Relaxed structures from a DFT study of these cases:
- Mo(CO)6 adsorbed on a full inhibitor layer of aniline (bound by aniline → C6H6N* + ½ H2; 2.6 per nm²), less one molecule per cell, on bare Mo(110)
- the reaction Mo(CO)6 → Mo(CO)5* + CO* at a full inhibitor layer of aniline (bound by aniline → C6H6N* + ½ H2; 2.6 per nm²) on bare Mo(110)
- Mo(CO)6 adsorbed on a full inhibitor layer of aniline (bound by aniline → C6H6N* + ½ H2; 2.6 per nm²) on bare Mo(110)

They can include metastable forms and reference structures, such as a clean host or a free molecule. Learned potentials proposed many of the starting structures, and made any amorphous part.

A slab (C30H24Mo89N4O6), relaxed in r2SCAN+rVV10 with the first 44 atoms held:
153
Lattice="12.9631 0 0 -6.1003 11.8623 0 0 0 27.5" pbc="T T F"
Mo 6.482 0 6
Mo 9.15 0.539 6
Mo 11.819 1.078 6
Mo 1.525 1.618 6
Mo 4.194 2.157 6
Mo 6.863 2.696 6
Mo 9.532 3.235 6
Mo -0.762 3.774 6
Mo 1.906 4.314 6
Mo 4.575 4.853 6
Mo 7.244 5.392 6
Mo -3.05 5.931 6
Mo -0.381 6.47 6
Mo 2.288 7.01 6
Mo 4.957 7.549 6
Mo 7.625 8.088 6
Mo -2.669 8.627 6
Mo 0 9.166 6
Mo 2.669 9.706 6
Mo 5.338 10.245 6
Mo -4.957 10.784 6
Mo -2.288 11.323 6
Mo 0 0 8.223
Mo 2.669 0.539 8.223
Mo 5.338 1.078 8.223
Mo 8.007 1.618 8.223
Mo 10.676 2.157 8.223
Mo 0.381 2.696 8.223
Mo 3.05 3.235 8.223
Mo 5.719 3.774 8.223
Mo 8.388 4.314 8.223
Mo -1.906 4.853 8.223
Mo 0.763 5.392 8.223
Mo 3.431 5.931 8.223
Mo 6.1 6.47 8.223
Mo 8.769 7.01 8.223
Mo -1.525 7.549 8.223
Mo 1.144 8.088 8.223
Mo 3.813 8.627 8.223
Mo 6.482 9.166 8.223
Mo -3.813 9.706 8.223
Mo -1.144 10.245 8.223
Mo 1.525 10.784 8.223
Mo 4.194 11.323 8.223
Mo 11.821 1.064 10.439
Mo 1.516 1.599 10.379
Mo 6.867 2.681 10.44
Mo 9.537 3.231 10.439
Mo 4.587 4.856 10.429
Mo 2.289 6.996 10.438
Mo 4.946 7.53 10.378
Mo -2.664 8.613 10.439
Mo 0.005 9.163 10.439
Mo -4.945 10.787 10.429
Mo 6.475 0.044 10.464
Mo 9.174 0.538 10.516
Mo 4.187 2.157 10.477
Mo -0.791 3.8 10.457
Mo 1.916 4.31 10.472
Mo 7.232 5.408 10.455
Mo -3.057 5.975 10.464
Mo -0.359 6.47 10.517
Mo 7.617 8.087 10.476
Mo 2.64 9.731 10.457
Mo 5.347 10.24 10.473
Mo -2.298 11.34 10.456
Mo 0.498 2.655 12.543
Mo 8.462 4.294 12.533
Mo 3.928 8.586 12.547
Mo -1.068 10.226 12.532
Mo 2.711 0.549 12.607
Mo 3.031 3.254 12.575
Mo 5.641 3.765 12.634
Mo -1.858 4.831 12.604
Mo 3.436 5.921 12.639
Mo 6.14 6.477 12.605
Mo 6.461 9.184 12.574
Mo -3.891 9.7 12.628
Mo 1.574 10.762 12.604
Mo -6.096 11.852 12.639
Mo 7.985 1.696 12.745
Mo 10.754 2.137 12.711
Mo -1.55 7.628 12.746
Mo 1.222 8.067 12.712
Mo 5.332 1.03 12.795
Mo 0.706 5.443 12.756
Mo 8.76 6.961 12.789
Mo 4.138 11.374 12.759
N 7.354 5.892 14.337
N -2.171 11.817 14.339
N -0.694 4.612 14.387
N 2.728 10.542 14.395
C 7.078 4.471 14.483
C -2.456 10.398 14.473
C -0.632 3.187 14.563
C 2.792 9.115 14.566
C 0.784 1.15 14.716
C 0.687 2.605 14.709
C 8.168 3.526 14.691
C 4.209 7.079 14.723
C 4.112 8.534 14.714
C -1.371 9.444 14.679
C 11.282 0.941 14.798
C 6.564 1.633 14.844
C 5.476 2.604 14.815
C 5.745 4.018 14.801
C 1.744 6.869 14.798
C -2.99 7.566 14.841
C -4.071 8.544 14.804
C -3.791 9.956 14.791
C 12.597 0.314 14.862
C 7.921 2.121 14.937
C 11.154 2.387 14.852
C 3.06 6.243 14.864
C -1.628 8.043 14.938
C 1.615 8.313 14.853
H -0.445 9.87 15.048
H 1.736 0.758 15.06
H 9.096 3.956 15.051
H 5.16 6.689 15.071
H 4.521 2.323 15.249
H 1.461 3.195 15.197
H -0.913 5.124 15.239
H 7.356 6.362 15.245
H 7.928 8.27 15.217
H 4.885 9.124 15.203
H -4.492 10.639 15.247
H 2.51 11.055 15.25
H 3.958 0.41 15.256
H 10.48 0.377 15.267
H 6.372 0.674 15.315
H 5.039 4.696 15.254
H 0.943 6.303 15.267
H -3.194 6.601 15.293
H 10.357 2.828 15.433
H 3.146 5.31 15.412
H 0.815 8.754 15.432
H 6.582 11.245 15.413
H 8.626 1.572 15.552
H -0.924 7.489 15.55
O -1.854 5.41 17.356
O 6.965 7.393 17.433
O -2.232 10.107 17.598
C -2.39 6.203 17.983
C 7.928 7.462 18.047
C -2.628 9.173 18.12
Mo -3.341 7.558 19.193
C 8.915 5.999 20.32
C -1.662 7.637 20.38
C -4.289 8.867 20.464
O 8.519 5.133 20.95
O -0.736 7.675 21.045
O -4.815 9.581 21.182

A slab (C30H24Mo89N4O6), relaxed in r2SCAN+rVV10 with the first 44 atoms held:
153
Lattice="12.9631 0 0 -6.1003 11.8623 0 0 0 27.5" pbc="T T F"
Mo 6.482 0 6
Mo 9.15 0.539 6
Mo 11.819 1.078 6
Mo 1.525 1.618 6
Mo 4.194 2.157 6
Mo 6.863 2.696 6
Mo 9.532 3.235 6
Mo -0.762 3.774 6
Mo 1.906 4.314 6
Mo 4.575 4.853 6
Mo 7.244 5.392 6
Mo -3.05 5.931 6
Mo -0.381 6.47 6
Mo 2.288 7.01 6
Mo 4.957 7.549 6
Mo 7.625 8.088 6
Mo -2.669 8.627 6
Mo 0 9.166 6
Mo 2.669 9.706 6
Mo 5.338 10.245 6
Mo -4.957 10.784 6
Mo -2.288 11.323 6
Mo 0 0 8.223
Mo 2.669 0.539 8.223
Mo 5.338 1.078 8.223
Mo 8.007 1.618 8.223
Mo 10.676 2.157 8.223
Mo 0.381 2.696 8.223
Mo 3.05 3.235 8.223
Mo 5.719 3.774 8.223
Mo 8.388 4.314 8.223
Mo -1.906 4.853 8.223
Mo 0.763 5.392 8.223
Mo 3.431 5.931 8.223
Mo 6.1 6.47 8.223
Mo 8.769 7.01 8.223
Mo -1.525 7.549 8.223
Mo 1.144 8.088 8.223
Mo 3.813 8.627 8.223
Mo 6.482 9.166 8.223
Mo -3.813 9.706 8.223
Mo -1.144 10.245 8.223
Mo 1.525 10.784 8.223
Mo 4.194 11.323 8.223
Mo 11.822 1.065 10.438
Mo 1.516 1.598 10.377
Mo 6.866 2.681 10.44
Mo 9.536 3.234 10.438
Mo 4.588 4.856 10.431
Mo 2.289 6.995 10.44
Mo 4.947 7.529 10.378
Mo -2.665 8.612 10.439
Mo 0.005 9.164 10.439
Mo -4.944 10.787 10.429
Mo 6.475 0.043 10.463
Mo 9.173 0.539 10.516
Mo 4.187 2.156 10.476
Mo -0.79 3.8 10.458
Mo 1.916 4.309 10.472
Mo 7.232 5.408 10.457
Mo -3.057 5.975 10.463
Mo -0.358 6.47 10.516
Mo 7.618 8.087 10.475
Mo 2.641 9.73 10.457
Mo 5.347 10.24 10.471
Mo -2.298 11.34 10.457
Mo 0.499 2.657 12.544
Mo 8.462 4.294 12.533
Mo 3.929 8.587 12.545
Mo -1.068 10.225 12.532
Mo 2.71 0.548 12.609
Mo 3.029 3.252 12.575
Mo 5.639 3.763 12.633
Mo -1.855 4.832 12.606
Mo 3.438 5.922 12.641
Mo 6.142 6.479 12.61
Mo 6.463 9.183 12.573
Mo -3.889 9.695 12.628
Mo 1.574 10.763 12.604
Mo -6.095 11.852 12.637
Mo 7.982 1.697 12.743
Mo 10.755 2.138 12.708
Mo -1.547 7.627 12.742
Mo 1.224 8.067 12.713
Mo 5.329 1.03 12.798
Mo 0.709 5.444 12.759
Mo 8.765 6.959 12.788
Mo 4.137 11.375 12.755
N 7.362 5.88 14.334
N -2.18 11.821 14.344
N -0.698 4.608 14.395
N 2.731 10.543 14.39
C 7.079 4.461 14.48
C -2.456 10.4 14.484
C -0.635 3.181 14.563
C 2.799 9.118 14.566
C 0.78 1.142 14.713
C 0.684 2.598 14.711
C 8.167 3.51 14.686
C 4.216 7.081 14.72
C 4.119 8.536 14.712
C -1.367 9.453 14.688
C 11.277 0.935 14.779
C 6.559 1.626 14.846
C 11.15 2.381 14.847
C 5.473 2.6 14.815
C 5.746 4.013 14.8
C 1.75 6.871 14.799
C -2.969 7.561 14.84
C -4.057 8.531 14.805
C -3.789 9.945 14.795
C 12.591 0.306 14.854
C 7.917 2.109 14.939
C 3.066 6.245 14.865
C -1.613 8.049 14.937
C 1.623 8.316 14.854
H 9.097 3.939 15.042
H -0.437 9.883 15.044
H 1.729 0.75 15.063
H 5.167 6.688 15.063
H 10.47 0.371 15.236
H 1.458 3.186 15.201
H 7.39 6.343 15.244
H 7.947 8.247 15.223
H 4.898 9.129 15.19
H -4.504 10.624 15.23
H 2.525 11.058 15.245
H 3.934 0.422 15.256
H 6.363 0.667 15.317
H 4.518 2.322 15.25
H 5.044 4.694 15.257
H -0.912 5.121 15.251
H 0.949 6.306 15.269
H -3.164 6.602 15.311
H 10.355 2.818 15.434
H 3.152 5.311 15.411
H 0.825 8.758 15.434
H 6.571 11.232 15.401
H 8.62 1.559 15.555
H -0.908 7.501 15.552
O 6.546 7.522 17.203
O 3.771 11.197 17.419
O -4.463 11.793 17.679
C 6.441 8.456 17.857
C 4.679 10.8 17.987
C -5.3 11.17 18.141
Mo 6.226 10.056 19.117
C 4.854 8.967 20.183
C 7.715 9.284 20.303
C 5.981 11.618 20.433
O 4.099 8.359 20.786
O -4.43 8.847 20.968
O 11.939 0.616 21.168

A slab (C30H24Mo89N4O6), relaxed in r2SCAN+rVV10 with the first 44 atoms held:
153
Lattice="12.9631 0 0 -6.1003 11.8623 0 0 0 27.5" pbc="T T F"
Mo 6.482 0 6
Mo 9.15 0.539 6
Mo 11.819 1.078 6
Mo 1.525 1.618 6
Mo 4.194 2.157 6
Mo 6.863 2.696 6
Mo 9.532 3.235 6
Mo -0.762 3.774 6
Mo 1.906 4.314 6
Mo 4.575 4.853 6
Mo 7.244 5.392 6
Mo -3.05 5.931 6
Mo -0.381 6.47 6
Mo 2.288 7.01 6
Mo 4.957 7.549 6
Mo 7.625 8.088 6
Mo -2.669 8.627 6
Mo 0 9.166 6
Mo 2.669 9.706 6
Mo 5.338 10.245 6
Mo -4.957 10.784 6
Mo -2.288 11.323 6
Mo 0 0 8.223
Mo 2.669 0.539 8.223
Mo 5.338 1.078 8.223
Mo 8.007 1.618 8.223
Mo 10.676 2.157 8.223
Mo 0.381 2.696 8.223
Mo 3.05 3.235 8.223
Mo 5.719 3.774 8.223
Mo 8.388 4.314 8.223
Mo -1.906 4.853 8.223
Mo 0.763 5.392 8.223
Mo 3.431 5.931 8.223
Mo 6.1 6.47 8.223
Mo 8.769 7.01 8.223
Mo -1.525 7.549 8.223
Mo 1.144 8.088 8.223
Mo 3.813 8.627 8.223
Mo 6.482 9.166 8.223
Mo -3.813 9.706 8.223
Mo -1.144 10.245 8.223
Mo 1.525 10.784 8.223
Mo 4.194 11.323 8.223
Mo 1.511 1.591 10.387
Mo 6.867 2.683 10.441
Mo 9.537 3.226 10.436
Mo -0.787 3.795 10.447
Mo 4.59 4.861 10.421
Mo 2.296 7.003 10.444
Mo 4.956 7.548 10.383
Mo 7.655 8.057 10.424
Mo -2.664 8.613 10.442
Mo 0.008 9.168 10.437
Mo -4.957 10.778 10.439
Mo 6.474 0.046 10.458
Mo 9.17 0.538 10.527
Mo 11.82 1.059 10.463
Mo 4.186 2.158 10.479
Mo 1.918 4.307 10.463
Mo 7.231 5.406 10.457
Mo -3.048 5.962 10.459
Mo -0.358 6.471 10.506
Mo 2.642 9.724 10.474
Mo 5.319 10.266 10.456
Mo -2.3 11.341 10.453
Mo 0.492 2.689 12.531
Mo 8.464 4.292 12.532
Mo -1.073 10.244 12.532
Mo 2.696 0.543 12.614
Mo 3.035 3.266 12.564
Mo 5.64 3.774 12.632
Mo -1.876 4.835 12.585
Mo 3.437 5.945 12.601
Mo 6.153 6.459 12.607
Mo 6.469 9.179 12.555
Mo -3.857 9.682 12.644
Mo 1.549 10.777 12.615
Mo 0.02 0.01 12.73
Mo 7.984 1.695 12.745
Mo 10.766 2.143 12.723
Mo -1.556 7.625 12.707
Mo 1.186 8.068 12.707
Mo 3.926 8.566 12.661
Mo 5.327 1.043 12.798
Mo 0.703 5.469 12.767
Mo 8.749 6.976 12.789
Mo 4.116 11.356 12.759
N -2.165 11.83 14.341
N -0.766 4.696 14.382
N 7.328 5.923 14.362
C 6.366 9.501 14.449
N 2.575 10.505 14.431
C 7.066 4.5 14.5
C -2.416 10.406 14.487
C -0.648 3.281 14.552
C 2.574 9.067 14.559
C 0.888 1.357 14.74
C 0.714 2.792 14.683
C 8.161 3.558 14.697
C 4.001 7.031 14.737
C -1.318 9.481 14.696
C 11.397 0.996 14.82
C 5.479 2.614 14.816
C 5.735 4.032 14.803
C 2.855 6.165 14.807
C 1.547 6.823 14.778
C -3.96 8.501 14.832
C 3.855 8.466 14.803
C -3.732 9.922 14.81
C -0.211 0.477 14.911
C 6.576 1.655 14.854
C 7.926 2.153 14.947
C 11.182 2.429 14.861
C -2.87 7.559 14.854
C -1.537 8.072 14.923
C 1.416 8.267 14.854
H 9.092 3.993 15.046
H -0.394 9.936 15.03
H 1.854 1.008 15.093
H 4.945 6.656 15.117
H 1.443 3.439 15.166
H -1.007 5.202 15.234
H 3.956 0.43 15.254
H 10.632 0.372 15.282
H 6.391 0.695 15.324
H 4.529 2.328 15.257
H 5.021 4.7 15.261
H 0.756 6.277 15.28
H 7.268 6.408 15.261
H -3.049 6.59 15.307
H 8.075 8.184 15.275
H -4.444 10.591 15.269
H 2.418 11.007 15.304
H 10.362 2.836 15.436
H 2.945 5.247 15.381
H 4.518 9.034 15.423
H -0.817 7.51 15.499
H 0.649 8.693 15.474
H 6.808 11.469 15.523
H 8.636 1.605 15.556
O 6.396 9.545 15.644
O 3.26 10.705 17.695
C 5.431 7.585 17.843
C 4.319 10.263 17.751
O 5.008 6.521 17.901
Mo 6.198 9.481 17.891
C 8.092 8.71 18.083
C 6.973 11.365 18.114
O -3.821 8.282 18.247
O 0.541 0.542 18.331
C 6.006 9.418 19.838
O 5.888 9.382 20.983

A slab (C30H24Mo89N4O6), relaxed in r2SCAN+rVV10 with the first 44 atoms held:
153
Lattice="12.9631 0 0 -6.1003 11.8623 0 0 0 27.5" pbc="T T F"
Mo 6.482 0 6
Mo 9.15 0.539 6
Mo 11.819 1.078 6
Mo 1.525 1.618 6
Mo 4.194 2.157 6
Mo 6.863 2.696 6
Mo 9.532 3.235 6
Mo -0.762 3.774 6
Mo 1.906 4.314 6
Mo 4.575 4.853 6
Mo 7.244 5.392 6
Mo -3.05 5.931 6
Mo -0.381 6.47 6
Mo 2.288 7.01 6
Mo 4.957 7.549 6
Mo 7.625 8.088 6
Mo -2.669 8.627 6
Mo 0 9.166 6
Mo 2.669 9.706 6
Mo 5.338 10.245 6
Mo -4.957 10.784 6
Mo -2.288 11.323 6
Mo 0 0 8.223
Mo 2.669 0.539 8.223
Mo 5.338 1.078 8.223
Mo 8.007 1.618 8.223
Mo 10.676 2.157 8.223
Mo 0.381 2.696 8.223
Mo 3.05 3.235 8.223
Mo 5.719 3.774 8.223
Mo 8.388 4.314 8.223
Mo -1.906 4.853 8.223
Mo 0.763 5.392 8.223
Mo 3.431 5.931 8.223
Mo 6.1 6.47 8.223
Mo 8.769 7.01 8.223
Mo -1.525 7.549 8.223
Mo 1.144 8.088 8.223
Mo 3.813 8.627 8.223
Mo 6.482 9.166 8.223
Mo -3.813 9.706 8.223
Mo -1.144 10.245 8.223
Mo 1.525 10.784 8.223
Mo 4.194 11.323 8.223
Mo 1.516 1.597 10.389
Mo 9.545 3.218 10.424
Mo 4.594 4.865 10.415
Mo 2.298 7.003 10.446
Mo 4.966 7.548 10.38
Mo 7.665 8.064 10.436
Mo 0.01 9.156 10.429
Mo 5.32 10.274 10.441
Mo -4.954 10.786 10.431
Mo 6.448 0.011 10.458
Mo 9.171 0.528 10.492
Mo 11.823 1.066 10.47
Mo 4.194 2.163 10.483
Mo 6.866 2.672 10.454
Mo -0.783 3.801 10.457
Mo 1.92 4.311 10.458
Mo 7.237 5.402 10.481
Mo 9.894 5.927 10.469
Mo -0.356 6.46 10.482
Mo -2.666 8.605 10.455
Mo 2.644 9.726 10.468
Mo -2.298 11.341 10.478
Mo 0.488 2.697 12.538
Mo 6.461 9.21 12.542
Mo 2.687 0.57 12.611
Mo 7.943 1.65 12.631
Mo 3.022 3.298 12.554
Mo 5.655 3.811 12.645
Mo 8.458 4.255 12.63
Mo -1.88 4.849 12.615
Mo 3.427 5.964 12.588
Mo 6.148 6.48 12.598
Mo -1.597 7.578 12.624
Mo 3.926 8.575 12.642
Mo -1.074 10.208 12.613
Mo 1.532 10.794 12.62
Mo 0.003 0.029 12.713
Mo 10.743 2.157 12.703
Mo 1.176 8.101 12.688
Mo -3.839 9.729 12.657
Mo 4.118 11.379 12.747
Mo 5.32 1.106 12.83
Mo 0.737 5.507 12.794
Mo 8.736 7.041 12.815
N 3.873 0.22 14.386
N -0.684 4.768 14.386
N 7.237 6.194 14.41
C 6.411 9.479 14.443
N 2.662 10.587 14.402
C 2.616 9.153 14.544
C -2.419 10.661 14.549
C -0.61 3.356 14.569
C 7.053 4.774 14.569
C 0.71 2.786 14.702
C 3.913 7.045 14.706
C 0.785 1.339 14.759
C 6.779 1.889 14.779
C 8.093 2.525 14.781
C 5.61 2.753 14.82
C 8.226 3.976 14.816
C 5.75 4.186 14.813
C 2.711 6.246 14.796
C 1.449 6.981 14.826
C -2.728 7.792 14.799
C -1.424 8.4 14.8
C 1.423 8.426 14.845
C 3.86 8.488 14.785
C -3.869 8.665 14.841
C -1.263 9.848 14.801
C -3.719 10.094 14.823
C 12.589 0.533 14.917
C 11.276 1.148 14.882
C 11.174 2.579 14.864
H 1.717 0.932 15.128
H 4.818 6.619 15.119
H 1.487 3.383 15.173
H -0.947 5.28 15.228
H 3.751 0.725 15.267
H 6.718 0.951 15.324
H 8.848 1.954 15.307
H 4.712 2.386 15.303
H 10.354 3.09 15.341
H 4.963 4.779 15.254
H 7.011 6.729 15.252
H -2.815 6.837 15.309
H -0.691 7.811 15.324
H 8.206 8.282 15.308
H -0.448 10.33 15.329
H -4.488 10.713 15.258
H 2.478 11.097 15.266
H 10.476 0.587 15.359
H 9.026 4.452 15.374
H 2.766 5.328 15.374
H 0.642 6.499 15.363
H 0.665 8.95 15.393
H 4.556 9.008 15.412
H 6.588 11.498 15.504
O 6.451 9.504 15.638
C 4.511 10.464 17.74
O 3.507 11.016 17.666
O 4.722 6.677 17.942
C 5.275 7.679 17.87
Mo 6.282 9.459 17.884
C 8.048 8.43 18.06
C -5.641 11.218 18.053
O 1.053 0.322 18.215
O -3.939 7.85 18.208
C 6.11 9.445 19.835
O 6.008 9.437 20.982

A slab (C24H18Mo89N3O6), relaxed in r2SCAN+rVV10 with the first 44 atoms held:
140
Lattice="12.9631 0 0 -6.1003 11.8623 0 0 0 27.5" pbc="T T F"
Mo 6.482 0 6
Mo 9.15 0.539 6
Mo 11.819 1.078 6
Mo 1.525 1.618 6
Mo 4.194 2.157 6
Mo 6.863 2.696 6
Mo 9.532 3.235 6
Mo -0.762 3.774 6
Mo 1.906 4.314 6
Mo 4.575 4.853 6
Mo 7.244 5.392 6
Mo -3.05 5.931 6
Mo -0.381 6.47 6
Mo 2.288 7.01 6
Mo 4.957 7.549 6
Mo 7.625 8.088 6
Mo -2.669 8.627 6
Mo 0 9.166 6
Mo 2.669 9.706 6
Mo 5.338 10.245 6
Mo -4.957 10.784 6
Mo -2.288 11.323 6
Mo 0 0 8.223
Mo 2.669 0.539 8.223
Mo 5.338 1.078 8.223
Mo 8.007 1.618 8.223
Mo 10.676 2.157 8.223
Mo 0.381 2.696 8.223
Mo 3.05 3.235 8.223
Mo 5.719 3.774 8.223
Mo 8.388 4.314 8.223
Mo -1.906 4.853 8.223
Mo 0.763 5.392 8.223
Mo 3.431 5.931 8.223
Mo 6.1 6.47 8.223
Mo 8.769 7.01 8.223
Mo -1.525 7.549 8.223
Mo 1.144 8.088 8.223
Mo 3.813 8.627 8.223
Mo 6.482 9.166 8.223
Mo -3.813 9.706 8.223
Mo -1.144 10.245 8.223
Mo 1.525 10.784 8.223
Mo 4.194 11.323 8.223
Mo 11.805 1.055 10.439
Mo 1.525 1.591 10.373
Mo 6.863 2.687 10.435
Mo 9.537 3.232 10.44
Mo 4.586 4.86 10.415
Mo 7.23 5.41 10.447
Mo 4.955 7.551 10.395
Mo 0.009 9.139 10.409
Mo -4.963 10.771 10.419
Mo 6.459 0.023 10.476
Mo 9.161 0.536 10.51
Mo 4.193 2.162 10.479
Mo -0.794 3.796 10.464
Mo 1.918 4.315 10.466
Mo -3.058 5.965 10.464
Mo -0.356 6.451 10.502
Mo 2.296 6.996 10.451
Mo 7.63 8.097 10.478
Mo -2.643 8.631 10.455
Mo 2.638 9.726 10.471
Mo 5.324 10.243 10.469
Mo -2.281 11.335 10.451
Mo 0.49 2.642 12.485
Mo 3.003 3.301 12.548
Mo 8.437 4.289 12.538
Mo 2.672 0.529 12.586
Mo 5.644 3.799 12.636
Mo 3.419 5.972 12.623
Mo 6.131 6.455 12.585
Mo 3.902 8.597 12.59
Mo 6.513 9.143 12.649
Mo -1.065 10.212 12.616
Mo 1.518 10.798 12.62
Mo 6.873 11.84 12.605
Mo 7.97 1.697 12.712
Mo 10.747 2.097 12.699
Mo -1.823 4.796 12.658
Mo 8.758 6.949 12.732
Mo -1.607 7.563 12.736
Mo 1.132 8.095 12.69
Mo -3.837 9.77 12.674
Mo 5.319 1.152 12.799
Mo 0.77 5.463 12.775
Mo 4.131 11.372 12.769
C -2.25 11.065 14.002
N -0.446 4.504 14.348
N 7.328 6.01 14.323
C -2.344 6.552 14.329
O 3.848 0.498 14.375
C 8.037 9.15 14.365
N 2.677 10.652 14.398
C 7.092 4.594 14.519
C -0.455 3.095 14.561
C 2.644 9.234 14.597
C 0.812 2.426 14.684
C 8.195 3.675 14.739
C 0.802 0.974 14.758
C 11.283 0.955 14.822
C 11.263 2.399 14.835
C 5.507 2.705 14.82
C 5.76 4.119 14.804
C 3.938 7.135 14.752
C 3.91 8.584 14.765
O 6.883 8.924 14.804
C 12.553 0.247 14.862
C 6.612 1.753 14.852
C 7.957 2.261 14.935
C 2.727 6.365 14.859
C 1.455 7.079 14.886
C 1.429 8.513 14.864
H 1.701 0.496 15.122
H 1.647 2.977 15.114
H 9.106 4.119 15.125
H 4.855 6.7 15.134
H 5.034 4.786 15.246
H -0.764 5.018 15.169
H 7.313 6.546 15.193
H 0.57 9.057 15.225
H 4.723 9.133 15.22
Mo -2.904 9.22 15.183
H 2.424 11.191 15.225
H 10.456 0.449 15.311
H 6.42 0.792 15.318
H 4.569 2.387 15.258
O -2.551 5.94 15.342
H 6.481 11.123 15.311
H 10.498 2.93 15.387
H 2.774 5.416 15.385
H 0.622 6.595 15.379
H 8.679 1.699 15.516
C -1.418 8.512 16.332
C -3.98 8.15 16.462
C -3.051 10.684 16.473
O -0.716 8.028 17.109
O 8.296 7.583 17.191
O -3.133 11.561 17.22

A slab (C24H18Mo89N3O6), relaxed in r2SCAN+rVV10 with the first 44 atoms held:
140
Lattice="12.9631 0 0 -6.1003 11.8623 0 0 0 27.5" pbc="T T F"
Mo 6.482 0 6
Mo 9.15 0.539 6
Mo 11.819 1.078 6
Mo 1.525 1.618 6
Mo 4.194 2.157 6
Mo 6.863 2.696 6
Mo 9.532 3.235 6
Mo -0.762 3.774 6
Mo 1.906 4.314 6
Mo 4.575 4.853 6
Mo 7.244 5.392 6
Mo -3.05 5.931 6
Mo -0.381 6.47 6
Mo 2.288 7.01 6
Mo 4.957 7.549 6
Mo 7.625 8.088 6
Mo -2.669 8.627 6
Mo 0 9.166 6
Mo 2.669 9.706 6
Mo 5.338 10.245 6
Mo -4.957 10.784 6
Mo -2.288 11.323 6
Mo 0 0 8.223
Mo 2.669 0.539 8.223
Mo 5.338 1.078 8.223
Mo 8.007 1.618 8.223
Mo 10.676 2.157 8.223
Mo 0.381 2.696 8.223
Mo 3.05 3.235 8.223
Mo 5.719 3.774 8.223
Mo 8.388 4.314 8.223
Mo -1.906 4.853 8.223
Mo 0.763 5.392 8.223
Mo 3.431 5.931 8.223
Mo 6.1 6.47 8.223
Mo 8.769 7.01 8.223
Mo -1.525 7.549 8.223
Mo 1.144 8.088 8.223
Mo 3.813 8.627 8.223
Mo 6.482 9.166 8.223
Mo -3.813 9.706 8.223
Mo -1.144 10.245 8.223
Mo 1.525 10.784 8.223
Mo 4.194 11.323 8.223
Mo 11.818 1.052 10.446
Mo 1.537 1.568 10.4
Mo 6.876 2.7 10.432
Mo 4.576 4.864 10.426
Mo 9.888 5.949 10.434
Mo 4.951 7.55 10.402
Mo 0 9.187 10.44
Mo -4.953 10.755 10.449
Mo 6.481 0.045 10.464
Mo 9.173 0.541 10.524
Mo 4.193 2.17 10.468
Mo 9.547 3.228 10.454
Mo -0.779 3.798 10.451
Mo 1.915 4.31 10.472
Mo 7.222 5.396 10.452
Mo -0.363 6.473 10.497
Mo 2.287 7.004 10.457
Mo 7.611 8.075 10.46
Mo -2.671 8.612 10.464
Mo 2.641 9.727 10.473
Mo 5.329 10.241 10.482
Mo -2.261 11.328 10.461
Mo 0.49 2.668 12.497
Mo 2.676 0.537 12.577
Mo 3.016 3.284 12.573
Mo 5.636 3.784 12.623
Mo 8.46 4.303 12.579
Mo -1.841 4.85 12.636
Mo 3.416 5.964 12.628
Mo 6.152 6.463 12.595
Mo 8.788 6.94 12.641
Mo -1.581 7.567 12.573
Mo 3.909 8.587 12.608
Mo -3.814 9.67 12.556
Mo -1.127 10.27 12.569
Mo 1.512 10.781 12.613
Mo 5.339 1.079 12.686
Mo 8.009 1.713 12.731
Mo 10.787 2.118 12.729
Mo 1.128 8.115 12.715
Mo 6.545 9.144 12.657
Mo 6.861 11.812 12.679
Mo 0.722 5.484 12.802
Mo 4.124 11.346 12.764
N 7.407 5.821 14.289
N -0.641 4.578 14.401
N 2.635 10.616 14.406
C 7.101 4.415 14.5
C 0.987 1.164 14.574
C 0.836 2.626 14.629
C -0.522 3.156 14.552
C 2.588 9.194 14.593
C 8.178 3.451 14.72
C 11.5 0.87 14.824
C 6.525 1.605 14.802
C 5.456 2.59 14.799
C 5.75 3.997 14.801
C 3.915 7.099 14.768
C 3.871 8.552 14.77
C -0.126 0.297 14.86
H 1.98 0.791 14.877
C 7.891 2.05 14.938
C 11.298 2.309 14.863
C 2.712 6.319 14.865
C 1.427 7.019 14.873
C 1.379 8.463 14.892
O 6.899 8.898 14.901
H 1.593 3.223 15.138
H 9.107 3.849 15.114
H 6.289 0.623 15.202
H 4.495 2.29 15.206
H 7.677 6.296 15.156
H 4.832 6.662 15.152
H 2.384 11.154 15.234
H 10.724 0.259 15.284
H 5.053 4.69 15.25
H -0.891 5.07 15.257
H 0.519 8.978 15.303
H 4.634 9.12 15.286
H 2.765 5.373 15.396
H 0.605 6.518 15.368
H 6.904 11.25 15.424
H 8.578 1.472 15.547
H 10.491 2.714 15.462
C 7.514 8.727 15.87
O -1.815 7.137 16.119
C -2.743 7.639 16.564
O -3.002 11.377 16.931
C -3.477 10.363 17.148
Mo -4.317 8.523 17.547
C 7.837 6.664 17.894
O 7.398 5.621 18.051
C 7.154 9.414 18.648
C -3.186 8.392 19.261
O 6.342 9.915 19.274
O -2.556 8.324 20.211
